Relaxed structures: P63/mmc ZrNi3(10-11) on P63/mmc Mg(10-10)

2 cells of ZrNi3(10-11) on 4 of Mg(10-10), with [1-210] along [0001]; the film is strained by +0.8% and −0.2% in the plane and −0.2% along its normal. The learned potential PET-MAD placed the film on the substrate, for up to three pairs of terminations. DFT then relaxed up to 6 Å on each side of the interface, with the rest of the substrate held and the rest of the film rigid, and the same atoms of each slab alone.

The interface (40 Mg, 48 Ni and 16 Zr atoms), relaxed in r2SCAN+rVV10:
104
Lattice="0 5.2365 0 -12.567 0 0 0 0 38.4" pbc="T T F"
Mg -9.429 3.925 7.106
Mg -6.288 3.925 7.106
Mg -3.146 3.925 7.106
Mg -0.004 3.925 7.106
Mg -11 1.307 7.87
Mg -7.858 1.307 7.87
Mg -4.717 1.307 7.87
Mg -1.575 1.307 7.87
Mg -10.999 3.926 9.797
Mg -7.857 3.926 9.797
Mg -4.716 3.926 9.797
Mg -1.574 3.926 9.797
Mg -9.427 1.31 10.649
Mg -6.285 1.31 10.649
Mg -3.144 1.31 10.649
Mg -0.002 1.31 10.649
Mg -9.425 3.927 12.503
Mg -6.284 3.927 12.503
Mg -3.142 3.927 12.503
Mg 0 3.927 12.503
Mg -10.996 1.309 13.41
Mg -7.854 1.309 13.41
Mg -4.713 1.309 13.41
Mg -1.571 1.309 13.41
Mg -11.033 3.934 15.292
Mg -7.882 3.933 15.252
Mg -4.697 3.933 15.317
Mg -1.604 3.933 15.255
Mg -9.408 1.316 16.056
Mg -6.311 1.321 16.083
Mg -0.016 1.321 16.13
Mg -3.08 1.316 16.175
Mg -6.403 3.956 17.947
Mg -0.146 3.955 17.974
Mg -9.579 3.96 18.244
Mg -3.261 3.96 18.437
Mg -10.87 1.343 18.645
Mg -4.706 1.343 18.649
Mg -7.925 1.341 18.802
Mg -1.609 1.341 19.113
Ni -12.207 2.714 20.165
Ni -6.115 2.713 20.192
Ni -12.207 5.207 20.164
Ni -6.115 5.209 20.191
Ni -3.505 0.13 20.63
Ni -3.505 2.557 20.63
Ni -9.644 2.735 20.584
Ni -9.644 5.187 20.585
Zr -1.45 3.962 21.484
Zr -7.692 1.343 21.734
Ni -1.459 1.343 21.672
Ni -7.764 3.962 21.68
Ni -5.043 1.343 22.059
Ni -11.261 3.961 22.056
Zr -11.316 1.343 22.152
Zr -5.064 3.962 22.189
Ni -3.007 0.127 23.127
Ni -3.007 2.56 23.126
Ni -9.312 2.759 23.161
Ni -9.312 5.165 23.161
Ni -0.534 0.108 23.688
Ni -0.534 2.58 23.688
Ni -6.811 2.752 23.756
Ni -6.81 5.172 23.756
Zr -4.734 1.344 24.701
Zr -11.049 3.963 24.7
Ni -11.118 1.344 24.798
Ni -4.818 3.962 24.818
Zr -8.45 1.343 25.237
Ni -2.072 1.344 25.159
Ni -8.382 3.962 25.197
Zr -2.166 3.962 25.237
Ni -0.102 0.122 26.236
Ni -0.098 2.564 26.236
Ni -6.386 2.74 26.236
Ni -6.381 5.183 26.236
Ni -10.165 0.128 26.825
Ni -10.163 2.563 26.825
Ni -3.881 2.747 26.825
Ni -3.88 5.181 26.825
Zr -1.801 1.346 27.809
Zr -8.084 3.964 27.809
Ni -8.18 1.346 27.888
Ni -1.896 3.964 27.888
Ni -11.716 1.345 28.312
Zr -5.539 1.344 28.293
Zr -11.822 3.963 28.293
Ni -5.432 3.963 28.312
Ni -9.744 0.111 29.326
Ni -9.742 2.581 29.326
Ni -3.461 2.729 29.326
Ni -3.458 5.199 29.326
Ni -0.912 0.008 29.965
Ni -7.197 0.064 29.964
Ni -7.196 2.627 29.965
Ni -0.913 2.682 29.964
Ni -5.237 1.344 30.785
Ni -11.52 3.962 30.785
Zr -11.397 1.347 30.933
Zr -5.114 3.966 30.933
Ni -8.772 1.344 31.193
Ni -2.488 3.962 31.193
Zr -2.698 1.349 31.349
Zr -8.982 3.967 31.349

The strained slab of P63/mmc ZrNi3(10-11) alone (48 Ni and 16 Zr atoms), relaxed in r2SCAN+rVV10:
64
Lattice="0 5.2365 0 -12.567 0 0 0 0 25.6" pbc="T T F"
Ni -12.177 0.049 7.22
Ni -5.893 0.022 7.22
Ni -12.176 2.639 7.22
Ni -5.893 2.668 7.22
Ni -3.446 0.136 7.736
Ni -3.447 2.552 7.736
Ni -9.73 2.755 7.736
Ni -9.73 5.171 7.736
Zr -7.645 1.344 8.589
Ni -1.433 1.344 8.594
Ni -7.717 3.963 8.594
Zr -1.362 3.962 8.589
Ni -5.046 1.344 9.117
Ni -11.33 3.963 9.116
Zr -11.336 1.344 9.214
Zr -5.053 3.962 9.214
Ni -2.993 0.14 10.146
Ni -2.992 2.548 10.146
Ni -9.276 2.758 10.146
Ni -9.276 5.167 10.146
Ni -0.537 0.113 10.732
Ni -0.536 2.575 10.733
Ni -6.82 2.731 10.732
Ni -6.82 5.194 10.732
Zr -4.757 1.345 11.724
Zr -11.04 3.963 11.724
Ni -11.13 1.344 11.839
Ni -4.846 3.962 11.839
Ni -2.099 1.344 12.181
Ni -8.382 3.962 12.181
Zr -8.468 1.343 12.251
Zr -2.185 3.962 12.251
Ni -0.121 0.122 13.25
Ni -0.116 2.565 13.249
Ni -6.404 2.741 13.25
Ni -6.4 5.183 13.249
Ni -10.183 0.129 13.838
Ni -10.181 2.563 13.838
Ni -3.9 2.747 13.838
Ni -3.898 5.181 13.838
Zr -1.819 1.346 14.822
Zr -8.103 3.964 14.822
Ni -8.198 1.346 14.902
Ni -1.914 3.964 14.902
Ni -11.734 1.345 15.325
Zr -5.557 1.345 15.306
Zr -11.841 3.963 15.306
Ni -5.45 3.963 15.325
Ni -9.763 0.111 16.339
Ni -9.761 2.581 16.34
Ni -3.479 2.729 16.339
Ni -3.477 5.199 16.34
Ni -0.93 0.008 16.979
Ni -7.215 0.064 16.978
Ni -7.214 2.627 16.979
Ni -0.931 2.683 16.978
Ni -5.255 1.344 17.798
Ni -11.539 3.963 17.798
Zr -11.415 1.348 17.947
Zr -5.132 3.966 17.947
Ni -8.79 1.344 18.206
Ni -2.507 3.962 18.206
Zr -2.717 1.349 18.363
Zr -9 3.967 18.363

The interface (40 Mg, 48 Ni and 16 Zr atoms), relaxed in r2SCAN+rVV10:
104
Lattice="0 5.2365 0 -12.567 0 0 0 0 38.4" pbc="T T F"
Mg -9.429 3.925 6.845
Mg -6.288 3.925 6.845
Mg -3.146 3.925 6.845
Mg -0.004 3.925 6.845
Mg -11 1.307 7.609
Mg -7.858 1.307 7.609
Mg -4.717 1.307 7.609
Mg -1.575 1.307 7.609
Mg -10.999 3.926 9.536
Mg -7.857 3.926 9.536
Mg -4.716 3.926 9.536
Mg -1.574 3.926 9.536
Mg -9.427 1.31 10.387
Mg -6.285 1.31 10.387
Mg -3.144 1.31 10.387
Mg -0.002 1.31 10.387
Mg -9.425 3.927 12.242
Mg -6.284 3.927 12.242
Mg -3.142 3.927 12.242
Mg 0 3.927 12.242
Mg -10.996 1.309 13.149
Mg -7.854 1.309 13.149
Mg -4.713 1.309 13.149
Mg -1.571 1.309 13.149
Mg -11.014 3.922 14.913
Mg -1.625 3.919 14.95
Mg -4.716 3.929 15.081
Mg -7.826 3.933 15.154
Mg -9.505 1.306 15.693
Mg -12.536 1.293 15.812
Mg -6.175 1.32 15.932
Mg -3.098 1.298 15.906
Mg -0.091 3.895 17.555
Mg -9.644 3.884 17.761
Mg -3.203 3.889 17.907
Mg -8.012 1.255 18.133
Mg -1.352 1.271 18.478
Mg -10.993 1.268 18.606
Mg -6.625 3.874 18.64
Mg -4.677 1.265 18.784
Ni -9.037 2.661 20.008
Ni -9.037 5.097 20.008
Ni -2.777 0.007 20.067
Ni -2.779 2.523 20.068
Zr -0.632 3.882 20.82
Zr -6.977 1.262 20.985
Ni -0.849 1.264 21.08
Ni -7.189 3.88 21.145
Zr -4.523 3.883 21.35
Ni -10.635 3.879 21.434
Zr -10.715 1.261 21.524
Ni -4.366 1.264 21.478
Ni -2.369 2.537 22.48
Ni -8.667 2.62 22.517
Ni -8.667 5.139 22.517
Ni -2.369 5.225 22.48
Ni -12.433 0.017 23.014
Ni -12.432 2.507 23.014
Ni -6.126 2.654 23.05
Ni -6.126 5.107 23.05
Ni -10.444 1.262 24.121
Zr -4.051 1.263 24.066
Zr -10.371 3.881 24.052
Ni -4.15 3.881 24.079
Ni -1.393 1.262 24.47
Ni -7.689 3.88 24.493
Zr -7.765 1.261 24.586
Zr -1.496 3.88 24.564
Ni -11.996 0.04 25.564
Ni -11.992 2.483 25.563
Ni -5.713 2.659 25.564
Ni -5.708 5.101 25.563
Ni -9.488 0.042 26.151
Ni -9.484 2.485 26.151
Ni -3.204 2.661 26.151
Ni -3.2 5.103 26.151
Zr -1.143 1.265 27.128
Zr -7.427 3.883 27.128
Ni -7.503 1.264 27.218
Ni -1.22 3.882 27.218
Ni -11.041 1.263 27.622
Zr -4.84 1.262 27.639
Zr -11.123 3.881 27.639
Ni -4.758 3.881 27.622
Ni -9.062 0.032 28.665
Ni -9.061 2.495 28.665
Ni -2.778 2.65 28.665
Ni -2.777 5.113 28.665
Ni -6.518 2.55 29.188
Ni -0.235 2.596 29.188
Ni -6.518 5.215 29.188
Ni -0.235 5.168 29.188
Ni -4.579 1.263 30.226
Ni -10.862 3.881 30.226
Zr -10.71 1.263 30.321
Zr -4.427 3.881 30.321
Ni -8.02 1.263 30.559
Ni -1.737 3.881 30.559
Zr -1.985 1.264 30.743
Zr -8.268 3.882 30.743
Ni -6.204 0.013 31.593
Ni -6.203 2.515 31.591
Ni -12.487 2.631 31.593
Ni -12.486 5.133 31.591

The strained slab of P63/mmc ZrNi3(10-11) alone (48 Ni and 16 Zr atoms), relaxed in r2SCAN+rVV10:
64
Lattice="0 5.2365 0 -12.567 0 0 0 0 25.6" pbc="T T F"
Ni -2.707 0.042 7.079
Ni -2.707 2.48 7.079
Ni -8.99 2.66 7.079
Ni -8.99 5.098 7.079
Zr -6.91 1.261 7.864
Zr -0.627 3.879 7.865
Ni -0.847 1.261 8.079
Ni -7.131 3.879 8.079
Zr -10.757 1.261 8.343
Zr -4.473 3.879 8.343
Ni -4.365 1.261 8.428
Ni -10.649 3.879 8.428
Ni -2.378 2.534 9.453
Ni -8.661 2.606 9.453
Ni -8.661 5.153 9.453
Ni -2.378 5.224 9.454
Ni -12.404 0.021 9.98
Ni -12.404 2.5 9.98
Ni -6.121 2.64 9.98
Ni -6.121 5.119 9.98
Ni -10.435 1.261 11.03
Zr -4.072 1.261 11.018
Zr -10.355 3.88 11.018
Ni -4.151 3.879 11.03
Ni -1.402 1.261 11.411
Ni -7.686 3.879 11.411
Zr -7.772 1.26 11.52
Zr -1.488 3.879 11.52
Ni -11.999 0.039 12.508
Ni -11.995 2.481 12.508
Ni -5.716 2.657 12.508
Ni -5.711 5.1 12.508
Ni -9.491 0.041 13.096
Ni -9.487 2.484 13.095
Ni -3.207 2.659 13.096
Ni -3.203 5.102 13.095
Zr -1.146 1.264 14.072
Zr -7.43 3.882 14.072
Ni -7.506 1.263 14.163
Ni -1.223 3.881 14.163
Ni -11.044 1.262 14.567
Zr -4.843 1.261 14.583
Zr -11.127 3.879 14.583
Ni -4.761 3.88 14.567
Ni -9.065 0.031 15.61
Ni -9.064 2.494 15.609
Ni -2.781 2.649 15.61
Ni -2.78 5.112 15.609
Ni -6.521 2.549 16.132
Ni -0.238 2.595 16.133
Ni -6.521 5.213 16.133
Ni -0.238 5.167 16.132
Ni -4.582 1.262 17.171
Ni -10.865 3.88 17.171
Zr -10.713 1.262 17.266
Zr -4.43 3.88 17.266
Ni -8.023 1.262 17.504
Ni -1.74 3.88 17.504
Zr -1.988 1.262 17.687
Zr -8.271 3.881 17.687
Ni -6.207 0.011 18.538
Ni -6.206 2.514 18.536
Ni -12.49 2.63 18.538
Ni -12.489 5.132 18.536

The interface (40 Mg, 48 Ni and 16 Zr atoms), relaxed in r2SCAN+rVV10:
104
Lattice="0 5.2365 0 -12.567 0 0 0 0 38.4" pbc="T T F"
Mg -9.429 3.925 6.9
Mg -6.288 3.925 6.9
Mg -3.146 3.925 6.9
Mg -0.004 3.925 6.9
Mg -11 1.307 7.663
Mg -7.858 1.307 7.663
Mg -4.717 1.307 7.663
Mg -1.575 1.307 7.663
Mg -10.999 3.926 9.59
Mg -7.857 3.926 9.59
Mg -4.716 3.926 9.59
Mg -1.574 3.926 9.59
Mg -9.427 1.31 10.442
Mg -6.285 1.31 10.442
Mg -3.144 1.31 10.442
Mg -0.002 1.31 10.442
Mg -9.425 3.927 12.296
Mg -6.284 3.927 12.296
Mg -3.142 3.927 12.296
Mg 0 3.927 12.296
Mg -10.996 1.309 13.203
Mg -7.854 1.309 13.203
Mg -4.713 1.309 13.203
Mg -1.571 1.309 13.203
Mg -7.858 3.95 15.093
Mg -4.735 3.887 15.057
Mg -1.575 3.908 15.093
Mg -11.019 3.97 15.056
Mg -6.228 1.261 15.891
Mg -3.16 1.253 15.869
Mg -12.511 1.361 15.889
Mg -9.443 1.37 15.868
Mg -3.248 3.887 17.792
Mg -9.531 3.979 17.79
Mg -6.365 3.788 17.985
Mg -0.081 4.079 17.984
Mg -7.829 1.165 18.366
Mg -1.544 1.466 18.364
Mg -10.995 1.295 18.745
Mg -4.712 1.337 18.749
Ni -9.286 0.08 20.397
Ni -3.001 2.552 20.397
Ni 0 0.061 20.479
Ni -6.289 2.57 20.483
Zr -8.933 2.755 20.549
Zr -2.645 5.115 20.55
Zr -0.341 2.686 20.896
Zr -6.625 5.182 20.896
Ni -10.839 1.315 21.772
Ni -4.555 1.316 21.771
Ni -4.56 3.81 21.814
Ni -10.844 4.059 21.816
Ni -8.381 1.232 22.486
Ni -2.099 1.401 22.487
Ni -2.111 3.744 22.526
Ni -8.395 4.124 22.525
Zr -0.026 0.013 23.371
Zr -6.309 2.62 23.372
Ni -6.387 0.009 23.495
Ni -0.103 2.625 23.495
Ni -9.988 0.048 23.91
Ni -3.705 2.585 23.911
Zr -10.031 2.651 23.977
Zr -3.748 5.217 23.976
Ni -7.946 1.245 24.942
Ni -1.663 1.388 24.942
Ni -1.66 3.85 24.951
Ni -7.944 4.019 24.951
Ni -5.452 1.229 25.536
Ni -11.739 1.405 25.536
Ni -11.736 3.848 25.536
Ni -5.456 4.023 25.536
Zr -9.671 0.008 26.534
Zr -3.388 2.626 26.534
Ni -3.464 0.008 26.605
Ni -9.747 2.626 26.605
Ni -7.004 0.007 26.94
Ni -0.721 2.626 26.94
Zr -0.815 0.006 27.056
Zr -7.099 2.625 27.056
Ni -5.019 1.239 28.049
Ni -11.304 1.395 28.049
Ni -11.302 3.857 28.049
Ni -5.02 4.013 28.049
Ni -2.571 1.216 28.628
Ni -8.856 1.42 28.629
Ni -8.854 3.834 28.628
Ni -2.573 4.038 28.629
Zr -6.79 0.009 29.559
Zr -0.507 2.628 29.559
Ni -0.535 0.009 29.665
Ni -6.819 2.627 29.665
Zr -10.458 0.006 30.213
Ni -4.104 0.007 30.177
Ni -10.387 2.626 30.177
Zr -4.175 2.625 30.213
Ni -2.084 1.23 31.071
Ni -8.367 1.406 31.071
Ni -8.367 3.848 31.071
Ni -2.083 4.024 31.071
Ni -5.927 1.262 31.548
Ni -12.21 1.367 31.547
Ni -12.21 3.881 31.548
Ni -5.927 3.985 31.547

The strained slab of P63/mmc ZrNi3(10-11) alone (48 Ni and 16 Zr atoms), relaxed in r2SCAN+rVV10:
64
Lattice="0 5.2365 0 -12.567 0 0 0 0 25.6" pbc="T T F"
Zr -2.897 0.009 7.217
Zr -9.181 2.627 7.217
Ni -9.318 0.008 7.35
Ni -3.034 2.627 7.35
Zr -6.734 0.008 7.664
Zr -0.45 2.627 7.664
Ni -0.317 0.009 7.812
Ni -6.601 2.627 7.812
Ni -10.916 1.268 8.613
Ni -4.633 1.367 8.613
Ni -4.633 3.886 8.613
Ni -10.917 3.985 8.613
Ni -8.385 1.256 9.248
Ni -2.101 1.38 9.248
Ni -2.101 3.874 9.248
Ni -8.385 3.998 9.248
Ni -6.417 0.009 10.264
Zr -0.021 0.009 10.302
Zr -6.305 2.627 10.302
Ni -0.134 2.627 10.264
Ni -9.941 0.008 10.679
Ni -3.658 2.626 10.679
Zr -3.766 0.008 10.772
Zr -10.049 2.626 10.772
Ni -7.971 1.23 11.752
Ni -1.688 1.405 11.752
Ni -1.688 3.848 11.752
Ni -7.972 4.023 11.752
Ni -5.46 1.23 12.352
Ni -11.747 1.406 12.353
Ni -11.743 3.849 12.352
Ni -5.464 4.024 12.353
Zr -9.679 0.009 13.351
Ni -3.471 0.009 13.422
Ni -9.755 2.627 13.422
Zr -3.396 2.627 13.351
Ni -7.012 0.009 13.757
Ni -0.728 2.627 13.757
Zr -0.823 0.008 13.873
Zr -7.107 2.626 13.873
Ni -5.027 1.24 14.866
Ni -11.312 1.396 14.866
Ni -11.31 3.858 14.866
Ni -5.028 4.014 14.866
Ni -2.579 1.217 15.444
Ni -8.864 1.421 15.445
Ni -8.862 3.835 15.444
Ni -2.581 4.04 15.445
Zr -6.798 0.011 16.376
Zr -0.515 2.629 16.376
Ni -0.543 0.01 16.481
Ni -6.826 2.628 16.481
Zr -10.466 0.008 17.03
Ni -4.111 0.009 16.994
Ni -10.395 2.627 16.994
Zr -4.183 2.626 17.03
Ni -2.092 1.231 17.887
Ni -8.375 1.407 17.887
Ni -8.375 3.849 17.887
Ni -2.091 4.025 17.887
Ni -5.935 1.264 18.365
Ni -12.218 1.368 18.364
Ni -12.218 3.882 18.365
Ni -5.935 3.986 18.364
